Relaxed surfaces of BaCa7N4 (P21/m)

Miller indices refer to the conventional cell with roughly a = 7.4 Å, b = 7.4 Å, c = 10.5 Å, beta = 90.0°. A slab's termination, or an adsorbate's site, needn't be the most stable one. Unless it was free, the lattice is the bulk crystal's, which may come from another functional.

A (001) slab with Ba4Ca4N2 beyond the crystal's formula (Ba12Ca60N34), relaxed in r2SCAN+rVV10:
106
Lattice="7.3882 0 0 0 14.7643 0 0 0 37.1505" pbc="T T F"
Ba 1.847 1.364 7.243
Ba 5.541 13.005 7.225
Ba 5.541 5.578 7.351
Ba 1.847 8.854 7.579
Ca 5.541 8.672 8.22
N 3.718 14.58 8.202
N 7.365 14.58 8.202
Ca 5.541 1.341 8.306
N 3.722 7.189 8.273
N 7.36 7.189 8.273
Ca 1.847 13.002 8.29
Ca 1.847 5.64 8.403
Ca 0.163 14.484 10.509
Ca 3.531 14.484 10.509
Ca 0.267 7.377 10.6
Ca 3.428 7.377 10.6
N 1.847 12.81 10.677
N 1.847 5.463 10.815
Ca 0.129 3.827 10.924
Ca 3.565 3.827 10.924
N 1.847 9.166 10.859
Ca 0.239 10.928 10.861
Ca 3.455 10.928 10.861
Ca 1.847 12.639 13.122
Ca 1.847 5.329 13.21
Ca 1.847 9.427 13.202
N 0.009 3.686 13.307
N 3.685 3.686 13.307
N 3.707 11.05 13.297
N 7.375 11.05 13.297
Ca 5.541 2.046 13.41
Ca 1.847 2.131 13.366
Ca 5.541 12.658 13.396
Ca 5.541 5.328 13.46
Ca 5.541 9.438 13.452
Ca 3.94 3.696 15.7
Ca 7.142 3.696 15.7
Ca 3.927 11.091 15.668
Ca 7.155 11.091 15.668
N 5.541 5.53 15.826
N 5.541 12.919 15.798
N 5.541 1.843 15.958
N 5.541 9.232 15.991
Ca 3.942 7.35 16.087
Ca 7.14 7.35 16.087
Ca 3.938 14.718 16.07
Ca 7.145 14.718 16.07
Ca 5.541 1.5 18.414
Ca 5.541 8.897 18.42
Ba 5.541 5.485 18.539
Ba 5.541 12.86 18.521
Ba 1.847 1.868 18.63
N 0 7.364 18.575
N 3.694 7.364 18.575
Ba 1.847 9.242 18.611
N 0 14.746 18.575
N 3.694 14.746 18.575
Ca 1.847 5.83 18.731
Ca 1.847 13.228 18.737
Ca 0.243 0.009 21.08
Ca 3.451 0.009 21.08
Ca 0.248 7.378 21.064
Ca 3.446 7.378 21.064
N 1.847 5.496 21.16
N 1.847 12.885 21.192
N 1.847 9.198 21.324
N 1.847 1.808 21.353
Ca 0.233 3.637 21.483
Ca 3.461 3.637 21.483
Ca 0.246 11.032 21.45
Ca 3.448 11.032 21.45
Ca 1.847 5.29 23.699
Ca 1.847 9.4 23.69
Ca 1.847 12.681 23.741
Ca 1.847 2.07 23.754
N 3.703 11.042 23.844
N 7.379 11.042 23.844
Ca 5.541 12.597 23.784
N 0.013 3.677 23.854
N 3.681 3.677 23.854
Ca 5.541 5.301 23.948
Ca 5.541 9.399 23.94
Ca 5.541 2.089 24.029
Ca 3.824 10.901 26.227
Ca 7.259 10.901 26.227
Ca 3.933 3.799 26.29
Ca 7.15 3.799 26.29
N 5.541 5.562 26.291
N 5.541 9.265 26.335
N 5.541 1.918 26.474
Ca 3.857 0.244 26.641
Ca 7.225 0.244 26.641
Ca 3.961 7.351 26.55
Ca 7.122 7.351 26.55
Ca 5.541 9.088 28.748
Ca 1.847 13.387 28.845
N 0.023 0.148 28.949
N 3.671 0.148 28.949
Ca 5.541 1.726 28.861
Ca 1.847 6.056 28.93
N 0.028 7.538 28.877
N 3.666 7.538 28.877
Ba 5.541 5.874 29.571
Ba 1.847 9.149 29.799
Ba 1.847 1.723 29.926
Ba 5.541 13.364 29.908

A (001) slab with BaCa5N2 beyond the crystal's formula (Ba8Ca54N30), relaxed in r2SCAN+rVV10:
92
Lattice="7.3882 0 0 0 14.7643 0 0 0 36.9322" pbc="T T F"
Ba 5.83 14.153 7.021
Ba 1.638 1.986 7.935
N 0.445 14.632 8.122
Ca 1.798 12.885 8.301
Ca 0.193 0.001 10.426
Ca 0.353 7.388 10.495
Ca 3.377 7.379 10.513
Ca 3.342 0.031 10.604
N 1.827 1.914 10.59
N 1.874 12.861 10.628
Ca 0.226 3.815 10.835
Ca 3.447 3.778 10.798
N 1.872 9.148 10.838
Ca 0.257 10.949 10.814
Ca 3.48 10.975 10.8
N 1.854 5.613 10.852
Ca 1.827 2.11 13.045
Ca 1.868 9.426 13.15
Ca 1.85 12.649 13.056
N 3.705 3.685 13.197
N 7.366 3.696 13.207
Ca 1.854 5.334 13.167
N 3.726 11.062 13.2
N 7.383 11.057 13.203
Ca 5.535 5.329 13.316
Ca 5.548 12.693 13.289
Ca 5.532 2.076 13.351
Ca 5.552 9.443 13.379
Ca 3.929 3.705 15.573
Ca 7.145 3.709 15.577
Ca 3.94 11.11 15.572
Ca 7.157 11.109 15.575
N 5.536 5.546 15.712
N 5.548 12.935 15.695
N 5.539 1.861 15.878
N 5.546 9.252 15.895
Ca 3.942 14.739 15.947
Ca 3.946 7.359 15.984
Ca 7.137 7.357 15.983
Ca 7.142 14.741 15.957
Ca 5.539 1.512 18.308
Ca 5.543 8.903 18.321
Ba 5.54 5.487 18.419
Ba 5.541 12.877 18.407
Ba 1.847 1.869 18.526
N 0 7.373 18.466
N 3.694 7.373 18.466
Ba 1.849 9.259 18.513
N 0 14.755 18.466
N 3.694 14.755 18.466
Ca 1.846 5.843 18.611
Ca 1.849 13.234 18.624
Ca 0.251 7.389 20.949
Ca 3.442 7.387 20.949
Ca 0.246 0.005 20.976
Ca 3.446 0.007 20.985
N 1.842 5.494 21.038
N 1.849 12.885 21.054
N 1.841 1.811 21.237
N 1.852 9.2 21.221
Ca 0.231 3.637 21.357
Ca 3.448 3.636 21.36
Ca 0.243 11.037 21.356
Ca 3.459 11.041 21.359
Ca 1.84 2.053 23.643
Ca 1.836 5.303 23.553
Ca 1.853 9.417 23.617
Ca 1.856 12.67 23.582
N 0.005 3.689 23.729
N 3.662 3.684 23.732
N 0.022 11.05 23.726
N 3.683 11.061 23.735
Ca 5.52 5.32 23.782
Ca 5.534 9.412 23.766
Ca 5.538 2.097 23.877
Ca 5.561 12.636 23.887
Ca 3.908 3.771 26.133
Ca 7.132 3.797 26.118
N 5.517 5.598 26.094
N 5.534 9.133 26.08
Ca 7.162 10.932 26.098
Ca 3.941 10.968 26.134
N 5.515 1.885 26.304
N 5.561 12.832 26.342
Ca 4.046 14.715 26.329
Ca 4.011 7.367 26.419
Ca 7.035 7.358 26.438
Ca 7.195 14.745 26.506
Ca 5.59 1.861 28.631
N 6.943 0.114 28.81
Ba 5.75 12.76 28.997
Ba 1.558 0.593 29.911

A (001) slab with Ba3Ca5N2 beyond the crystal's formula (Ba10Ca54N30), relaxed in r2SCAN+rVV10:
94
Lattice="10.4442 0 0 0.0086 10.4442 0 0 0 36.9322" pbc="T T F"
Ba 4.95 3.518 7.201
Ba 10.415 2.355 7.927
Ba 4.791 7.815 7.957
N 5.673 5.572 8.112
Ca 7.889 5.497 8.263
N 10.439 2.511 10.441
Ca 5.384 5.445 10.418
Ca 2.436 2.315 10.593
N 7.913 5.342 10.632
N 5.147 7.92 10.617
Ca 0.219 0.084 10.697
Ca 7.956 2.803 10.728
Ca 7.552 7.733 10.691
Ca 10.34 5.092 10.758
Ca 4.953 10.356 10.838
Ca 2.693 8.075 10.916
N 2.505 0.03 10.993
Ca 10.269 2.766 13.039
Ca 8.015 5.075 13.05
N 7.851 2.622 13.134
Ca 5.033 8.021 13.095
N 5.244 0.014 13.232
N 0.029 5.186 13.155
Ca 5.38 2.472 13.297
Ca 0.149 7.666 13.342
N 2.609 7.799 13.267
Ca 2.773 10.291 13.277
Ca 7.673 0.163 13.373
Ca 2.471 5.368 13.376
Ca 7.665 2.483 15.55
Ca 5.395 0.203 15.597
Ca 0.151 5.374 15.564
Ca 2.425 7.653 15.62
N 5.239 2.634 15.698
N 10.431 7.811 15.718
N 7.827 0.035 15.892
N 2.593 5.223 15.898
Ca 2.809 2.777 15.973
Ca 5.073 5.034 15.967
Ca 8.028 7.989 15.955
Ca 10.285 10.249 15.964
Ca 2.85 4.985 18.326
Ca 8.076 10.212 18.317
Ba 5.264 2.588 18.416
Ba 0.029 7.79 18.413
N 2.62 2.605 18.466
Ba 10.419 2.621 18.517
N 5.235 5.222 18.465
N 7.846 7.827 18.466
Ba 5.219 7.863 18.519
N 0.013 10.432 18.467
Ca 2.39 0.224 18.606
Ca 7.616 5.441 18.616
Ca 0.167 0.176 20.966
Ca 2.43 2.433 20.959
N 7.857 5.175 21.04
Ca 5.407 5.405 20.968
Ca 7.664 7.664 20.977
N 2.655 10.431 21.034
N 10.445 2.575 21.234
N 5.261 7.842 21.214
Ca 10.289 5.007 21.335
Ca 2.823 8.001 21.312
Ca 8.019 2.727 21.382
Ca 5.097 10.28 21.368
Ca 10.303 2.737 23.635
Ca 8.011 5.046 23.559
Ca 5.099 7.987 23.59
Ca 2.777 10.286 23.556
N 10.439 5.195 23.7
Ca 2.475 5.362 23.655
N 2.639 7.854 23.665
N 5.211 0.024 23.777
N 7.833 2.587 23.799
Ca 0.215 7.633 23.837
Ca 7.668 0.134 23.882
Ca 5.414 2.444 23.893
N 2.734 5.179 25.939
Ca 2.555 7.578 26.017
Ca 0.295 5.297 26.094
Ca 5.343 0.117 26.174
Ca 7.727 2.406 26.204
Ca 5.02 5.125 26.235
Ca 8.14 7.921 26.241
Ca 2.804 2.894 26.339
N 0.1 7.734 26.315
N 7.779 10.311 26.3
N 5.245 2.698 26.492
Ca 10.308 10.208 26.514
Ca 7.803 10.156 28.669
N 10.019 10.081 28.82
Ba 5.268 2.854 29.005
Ba 0.457 7.839 28.975
Ba 0.289 1.692 29.731

A (001) slab with Ba4Ca4N2 beyond the crystal's formula (Ba12Ca60N34), relaxed in r2SCAN+rVV10:
106
Lattice="7.3882 0 0 0 14.7643 0 0 0 37.1505" pbc="T T F"
Ba 5.541 13.189 7.287
Ba 5.541 5.682 7.539
Ba 1.847 1.736 7.773
Ba 1.847 9.261 7.764
Ca 1.847 5.999 7.98
Ca 5.541 8.902 7.975
N 3.714 7.443 8.197
N 7.369 7.443 8.197
Ca 5.541 1.45 8.284
N 3.728 14.751 8.302
N 7.354 14.751 8.302
Ca 1.847 13.248 8.354
Ca 0.163 7.643 10.501
Ca 3.531 7.643 10.501
Ca 0.255 0.013 10.629
Ca 3.439 0.013 10.629
N 1.847 9.308 10.69
N 1.847 12.922 10.757
N 1.847 1.858 10.887
Ca 0.159 3.493 10.943
Ca 3.535 3.493 10.943
Ca 0.226 11.123 10.865
Ca 3.468 11.123 10.865
Ca 1.847 9.452 13.124
Ca 1.847 2.02 13.244
Ca 1.847 12.674 13.175
N 0.009 3.667 13.328
N 3.685 3.667 13.328
N 3.705 11.067 13.291
N 7.377 11.067 13.291
Ca 1.847 5.224 13.387
Ca 5.541 5.317 13.383
Ca 5.541 9.466 13.436
Ca 5.541 12.692 13.433
Ca 5.541 2.038 13.508
Ca 3.945 3.704 15.706
Ca 7.137 3.704 15.706
Ca 3.921 11.074 15.672
Ca 7.161 11.074 15.672
N 5.541 5.541 15.786
N 5.541 12.909 15.822
N 5.541 1.849 15.996
N 5.541 9.236 15.988
Ca 3.941 7.358 16.071
Ca 7.141 7.358 16.071
Ca 3.94 14.713 16.089
Ca 7.143 14.713 16.089
Ca 5.541 1.504 18.427
Ca 5.541 8.892 18.427
Ba 5.541 5.492 18.523
Ba 5.541 12.851 18.527
Ba 1.847 1.876 18.624
N 0 7.364 18.575
N 3.694 7.364 18.575
Ba 1.847 9.235 18.628
N 0 14.746 18.575
N 3.694 14.746 18.575
Ca 1.847 5.836 18.723
Ca 1.847 13.224 18.724
Ca 0.245 0.015 21.061
Ca 3.449 0.015 21.061
Ca 0.247 7.369 21.08
Ca 3.447 7.369 21.08
N 1.847 5.492 21.162
N 1.847 12.879 21.154
N 1.847 1.819 21.329
N 1.847 9.187 21.364
Ca 0.251 11.023 21.444
Ca 3.443 11.023 21.444
Ca 0.227 3.654 21.479
Ca 3.467 3.654 21.479
Ca 1.847 12.69 23.643
Ca 1.847 2.036 23.718
Ca 1.847 5.261 23.715
Ca 1.847 9.411 23.767
Ca 5.541 9.503 23.763
N 3.703 11.061 23.823
N 7.379 11.061 23.823
N 0.011 3.661 23.86
N 3.683 3.661 23.86
Ca 5.541 12.708 23.906
Ca 5.541 2.054 23.976
Ca 5.541 5.275 24.027
Ca 3.853 11.235 26.207
Ca 7.229 11.235 26.207
Ca 3.921 3.604 26.286
Ca 7.162 3.604 26.286
N 5.541 12.87 26.263
N 5.541 1.806 26.393
N 5.541 5.42 26.46
Ca 3.949 14.715 26.522
Ca 7.133 14.715 26.522
Ca 3.857 7.085 26.649
Ca 7.225 7.085 26.649
Ca 5.541 1.48 28.797
N 0.034 14.741 28.849
N 3.66 14.741 28.849
Ca 1.847 13.278 28.866
N 0.02 7.285 28.953
N 3.675 7.285 28.953
Ca 1.847 5.825 29.175
Ca 5.541 8.728 29.17
Ba 5.541 5.467 29.386
Ba 5.541 12.991 29.377
Ba 1.847 9.046 29.611
Ba 1.847 1.538 29.864
